Relaxed surfaces of LaNi3Cu2 (P6/mmm)

Miller indices refer to the conventional cell with roughly a = 5.0 Å, c = 3.9 Å. A slab's termination, or an adsorbate's site, needn't be the most stable one. Unless it was free, the lattice is the bulk crystal's, which may come from another functional.

A (11-21) slab with N added as an adsorbate (16 Cu, 8 La, 1 N and 24 Ni atoms), relaxed in r2SCAN with the first 25 atoms held:
49
Lattice="6.3969 0 0 -0.837 12.7664 0 0 0 24.1349" pbc="T T F"
Ni 6.013 0.353 6.983
La 4.044 2.189 7.493
Cu 1.919 0.061 7.567
Cu 5.998 4.54 7.614
Cu 1.443 6.485 7.619
La 3.654 8.569 7.643
Cu 5.614 10.83 7.573
Ni 0.691 2.294 7.756
Ni 3.74 5.555 7.774
Ni 0.292 8.644 7.797
Ni 3.338 11.888 7.775
Ni 1.798 4.329 8.641
Ni 1.381 10.661 8.66
Ni 3.179 0.007 9.739
Cu 2.055 2.156 9.71
Ni -0.206 3.222 9.739
Cu 3.984 4.196 9.703
La -0.415 6.367 9.817
Ni 2.78 6.397 9.763
Cu 1.607 8.512 9.768
Ni 5.742 9.565 9.764
Cu 3.545 10.599 9.772
La -0.821 12.763 9.752
Ni 4.202 2.062 10.797
Ni 3.77 8.446 10.838
Ni 2.222 0.915 11.83
La 1.97 4.136 11.803
Ni 5.203 4.126 11.822
Cu -0.048 2.003 11.938
Ni 1.76 7.304 11.897
Cu -0.486 8.368 11.922
La 1.557 10.535 11.879
Ni 4.792 10.514 11.891
Cu 3.6 12.711 11.889
Cu 3.953 6.297 11.967
Ni -0.307 6.206 13.031
Ni -0.622 12.633 12.991
Ni 1.593 2.078 13.791
Ni 4.006 4.655 13.8
Cu 0.04 4.028 13.949
Ni 0.848 8.232 13.891
Ni 3.798 11.38 13.86
Cu 1.909 6.025 13.996
Cu 1.53 12.463 14.045
N 2.914 3.257 14.121
La 3.938 8.302 14.138
Cu -0.35 10.46 14.073
La 4.628 1.648 14.36
Ni 1.957 10.164 14.64

A (11-21) slab with N added as an adsorbate (16 Cu, 8 La, 1 N and 24 Ni atoms), relaxed in r2SCAN with the first 25 atoms held:
49
Lattice="6.3969 0 0 -0.837 12.7664 0 0 0 24.1349" pbc="T T F"
Ni 6.013 0.353 6.983
La 4.044 2.189 7.493
Cu 1.919 0.061 7.567
Cu 5.998 4.54 7.614
Cu 1.443 6.485 7.619
La 3.654 8.569 7.643
Cu 5.614 10.83 7.573
Ni 0.691 2.294 7.756
Ni 3.74 5.555 7.774
Ni 0.292 8.644 7.797
Ni 3.338 11.888 7.775
Ni 1.798 4.329 8.641
Ni 1.381 10.661 8.66
Ni 3.179 0.007 9.739
Cu 2.055 2.156 9.71
Ni -0.206 3.222 9.739
Cu 3.984 4.196 9.703
La -0.415 6.367 9.817
Ni 2.78 6.397 9.763
Cu 1.607 8.512 9.768
Ni 5.742 9.565 9.764
Cu 3.545 10.599 9.772
La -0.821 12.763 9.752
Ni 4.202 2.062 10.797
Ni 3.77 8.446 10.838
Cu -0.016 2.055 11.84
La 2.032 4.137 11.807
Cu 3.55 12.649 11.821
Ni 2.221 0.95 11.869
Ni 5.198 4.132 11.858
Ni 1.798 7.276 11.879
Cu -0.471 8.32 11.909
La 1.534 10.473 11.941
Ni 4.777 10.496 11.935
Cu 4 6.358 12.003
Ni -0.708 12.709 12.915
Ni -0.173 6.129 12.96
Ni 1.281 1.896 13.825
Ni 3.614 11.406 13.846
Ni 4.307 4.933 13.878
Ni 0.905 8.006 13.934
La 4.36 1.889 13.989
Cu 0.173 4.022 14.024
Cu 2.086 5.917 13.985
Cu 1.435 12.472 14.077
Cu -0.529 10.817 14.21
La 4.196 8.396 14.301
Ni 1.761 10.167 14.768
N 0.203 9.259 14.924

A (11-21) slab with O added as an adsorbate (16 Cu, 8 La, 24 Ni and 1 O atoms), relaxed in r2SCAN with the first 25 atoms held:
49
Lattice="6.3969 0 0 -0.837 12.7664 0 0 0 24.1349" pbc="T T F"
Ni 6.013 0.353 6.983
La 4.044 2.189 7.493
Cu 1.919 0.061 7.567
Cu 5.998 4.54 7.614
Cu 1.443 6.485 7.619
La 3.654 8.569 7.643
Cu 5.614 10.83 7.573
Ni 0.691 2.294 7.756
Ni 3.74 5.555 7.774
Ni 0.292 8.644 7.797
Ni 3.338 11.888 7.775
Ni 1.798 4.329 8.641
Ni 1.381 10.661 8.66
Ni 3.179 0.007 9.739
Cu 2.055 2.156 9.71
Ni -0.206 3.222 9.739
Cu 3.984 4.196 9.703
La -0.415 6.367 9.817
Ni 2.78 6.397 9.763
Cu 1.607 8.512 9.768
Ni 5.742 9.565 9.764
Cu 3.545 10.599 9.772
La -0.821 12.763 9.752
Ni 4.202 2.062 10.797
Ni 3.77 8.446 10.838
Ni 2.208 0.885 11.821
Ni 5.227 4.15 11.815
Cu -0.063 2.014 11.929
La 2.078 4.046 11.926
Cu 3.952 6.319 11.948
Ni 1.752 7.302 11.887
Cu -0.491 8.362 11.909
La 1.56 10.516 11.876
Ni 4.803 10.517 11.887
Cu 3.592 12.704 11.892
Ni -0.628 12.644 12.997
Ni -0.32 6.214 13.062
Ni 1.476 1.954 13.797
Ni 4.099 4.802 13.81
Cu 0.024 4.013 13.946
Ni 0.84 8.257 13.877
Ni 3.804 11.36 13.857
Cu 1.916 6.085 13.983
Cu 1.534 12.428 14.039
O 2.973 3.205 14.145
Cu -0.335 10.48 14.081
La 3.971 8.303 14.151
La 4.56 1.689 14.328
Ni 1.971 10.152 14.659

A (11-21) slab with O added as an adsorbate (16 Cu, 8 La, 24 Ni and 1 O atoms), relaxed in r2SCAN with the first 25 atoms held:
49
Lattice="6.3969 0 0 -0.837 12.7664 0 0 0 24.1349" pbc="T T F"
Ni 6.013 0.353 6.983
La 4.044 2.189 7.493
Cu 1.919 0.061 7.567
Cu 5.998 4.54 7.614
Cu 1.443 6.485 7.619
La 3.654 8.569 7.643
Cu 5.614 10.83 7.573
Ni 0.691 2.294 7.756
Ni 3.74 5.555 7.774
Ni 0.292 8.644 7.797
Ni 3.338 11.888 7.775
Ni 1.798 4.329 8.641
Ni 1.381 10.661 8.66
Ni 3.179 0.007 9.739
Cu 2.055 2.156 9.71
Ni -0.206 3.222 9.739
Cu 3.984 4.196 9.703
La -0.415 6.367 9.817
Ni 2.78 6.397 9.763
Cu 1.607 8.512 9.768
Ni 5.742 9.565 9.764
Cu 3.545 10.599 9.772
La -0.821 12.763 9.752
Ni 4.202 2.062 10.797
Ni 3.77 8.446 10.838
Ni 2.221 0.963 11.886
Cu -0.055 1.953 11.861
La 1.999 4.082 11.879
Ni 5.211 4.112 11.886
Cu 3.986 6.308 11.903
Ni 1.78 7.293 11.887
Cu -0.48 8.365 11.913
La 1.579 10.512 11.87
Ni 4.798 10.507 11.873
Cu 3.582 12.724 11.92
Ni -0.613 12.535 12.91
Ni -0.212 6.196 12.973
Ni 4.189 5.039 13.839
Ni 1.138 1.729 13.922
Ni 0.883 8.223 13.868
Ni 3.823 11.351 13.851
Cu 1.965 6.009 14.017
Cu 1.582 12.442 13.999
Cu -0.327 10.422 14.054
Cu 0.096 4.207 14.181
La 3.955 8.304 14.151
La 4.444 1.963 14.264
Ni 1.975 10.152 14.644
O -0.009 2.537 15.092

A (11-21) slab (16 Cu, 8 La and 24 Ni atoms), relaxed in r2SCAN with the first 25 atoms held:
48
Lattice="6.3969 0 0 -0.837 12.7664 0 0 0 24.1349" pbc="T T F"
Ni 6.013 0.353 6.983
La 4.044 2.189 7.493
Cu 1.919 0.061 7.567
Cu 5.998 4.54 7.614
Cu 1.443 6.485 7.619
La 3.654 8.569 7.643
Cu 5.614 10.83 7.573
Ni 0.691 2.294 7.756
Ni 3.74 5.555 7.774
Ni 0.292 8.644 7.797
Ni 3.338 11.888 7.775
Ni 1.798 4.329 8.641
Ni 1.381 10.661 8.66
Ni 3.179 0.007 9.739
Cu 2.055 2.156 9.71
Ni -0.206 3.222 9.739
Cu 3.984 4.196 9.703
La -0.415 6.367 9.817
Ni 2.78 6.397 9.763
Cu 1.607 8.512 9.768
Ni 5.742 9.565 9.764
Cu 3.545 10.599 9.772
La -0.821 12.763 9.752
Ni 4.202 2.062 10.797
Ni 3.77 8.446 10.838
La 1.995 4.137 11.824
Ni 2.232 0.942 11.873
Cu -0.028 1.998 11.862
Ni 5.189 4.109 11.876
Cu 3.985 6.315 11.935
Ni 1.775 7.284 11.896
Cu -0.484 8.354 11.924
La 1.561 10.507 11.886
Ni 4.797 10.503 11.895
Cu 3.59 12.671 11.856
Ni -0.235 6.187 13.002
Ni -0.648 12.62 12.979
Ni 1.283 1.873 13.836
Ni 4.222 4.956 13.864
Ni 0.88 8.223 13.877
Ni 3.793 11.388 13.858
La 4.343 1.913 13.996
Cu 0.125 4.03 14.017
Cu 1.966 5.977 14.02
La 3.934 8.321 14.149
Cu -0.345 10.454 14.069
Cu 1.518 12.448 14.06
Ni 1.959 10.158 14.658

A (11-21) slab (16 Cu, 8 La and 24 Ni atoms), relaxed in HSE06+D4 with the first 25 atoms held:
48
Lattice="6.3969 0 0 -0.837 12.7664 0 0 0 24.1349" pbc="T T F"
Ni 6.013 0.353 6.983
La 4.044 2.189 7.493
Cu 1.919 0.061 7.567
Cu 5.998 4.54 7.614
Cu 1.443 6.485 7.619
La 3.654 8.569 7.643
Cu 5.614 10.83 7.573
Ni 0.691 2.294 7.756
Ni 3.74 5.555 7.774
Ni 0.292 8.644 7.797
Ni 3.338 11.888 7.775
Ni 1.798 4.329 8.641
Ni 1.381 10.661 8.66
Ni 3.179 0.007 9.739
Cu 2.055 2.156 9.71
Ni -0.206 3.222 9.739
Cu 3.984 4.196 9.703
La -0.415 6.367 9.817
Ni 2.78 6.397 9.763
Cu 1.607 8.512 9.768
Ni 5.742 9.565 9.764
Cu 3.545 10.599 9.772
La -0.821 12.763 9.752
Ni 4.202 2.062 10.797
Ni 3.77 8.446 10.838
Cu -0.004 2.002 11.844
La 1.94 4.178 11.773
Cu 3.594 12.659 11.828
Ni 2.227 0.906 11.851
Ni 5.207 4.11 11.86
Cu 3.97 6.282 11.907
Ni 1.767 7.264 11.888
Cu -0.458 8.366 11.889
Ni 4.815 10.51 11.888
La 1.53 10.551 11.866
Ni -0.269 6.193 12.95
Ni -0.644 12.64 12.935
Ni 1.383 1.975 13.802
La 4.246 2.008 13.84
Ni 4.127 4.872 13.835
Ni 3.783 11.418 13.842
Ni 0.851 8.233 13.864
Cu 0.109 4.076 14.047
La 3.836 8.392 13.969
Cu 1.904 5.977 14.053
Cu -0.358 10.482 14.087
Cu 1.492 12.467 14.083
Ni 1.968 10.156 14.673

A (11-21) slab with N added as an adsorbate (16 Cu, 8 La, 1 N and 24 Ni atoms), relaxed in HSE06+D4 with the first 25 atoms held:
49
Lattice="6.3969 0 0 -0.837 12.7664 0 0 0 24.1349" pbc="T T F"
Ni 6.013 0.353 6.983
La 4.044 2.189 7.493
Cu 1.919 0.061 7.567
Cu 5.998 4.54 7.614
Cu 1.443 6.485 7.619
La 3.654 8.569 7.643
Cu 5.614 10.83 7.573
Ni 0.691 2.294 7.756
Ni 3.74 5.555 7.774
Ni 0.292 8.644 7.797
Ni 3.338 11.888 7.775
Ni 1.798 4.329 8.641
Ni 1.381 10.661 8.66
Ni 3.179 0.007 9.739
Cu 2.055 2.156 9.71
Ni -0.206 3.222 9.739
Cu 3.984 4.196 9.703
La -0.415 6.367 9.817
Ni 2.78 6.397 9.763
Cu 1.607 8.512 9.768
Ni 5.742 9.565 9.764
Cu 3.545 10.599 9.772
La -0.821 12.763 9.752
Ni 4.202 2.062 10.797
Ni 3.77 8.446 10.838
Ni 2.261 0.913 11.848
La 1.955 4.143 11.791
Ni 5.203 4.086 11.844
Cu 3.615 12.676 11.833
Cu -0.014 1.983 11.869
Cu 3.962 6.273 11.913
Ni 1.774 7.296 11.895
Cu -0.451 8.375 11.879
Ni 4.806 10.504 11.886
La 1.526 10.578 11.858
Ni -0.613 12.619 12.923
Ni -0.294 6.2 12.95
Ni 1.56 2.083 13.766
Ni 4.001 4.694 13.785
Ni 3.793 11.421 13.84
N 2.943 3.238 13.944
Ni 0.798 8.217 13.879
Cu 0.065 4.071 14
Cu 1.895 6.018 14.024
La 3.852 8.382 13.966
Cu -0.357 10.476 14.093
Cu 1.496 12.453 14.085
La 4.593 1.682 14.223
Ni 1.983 10.126 14.619
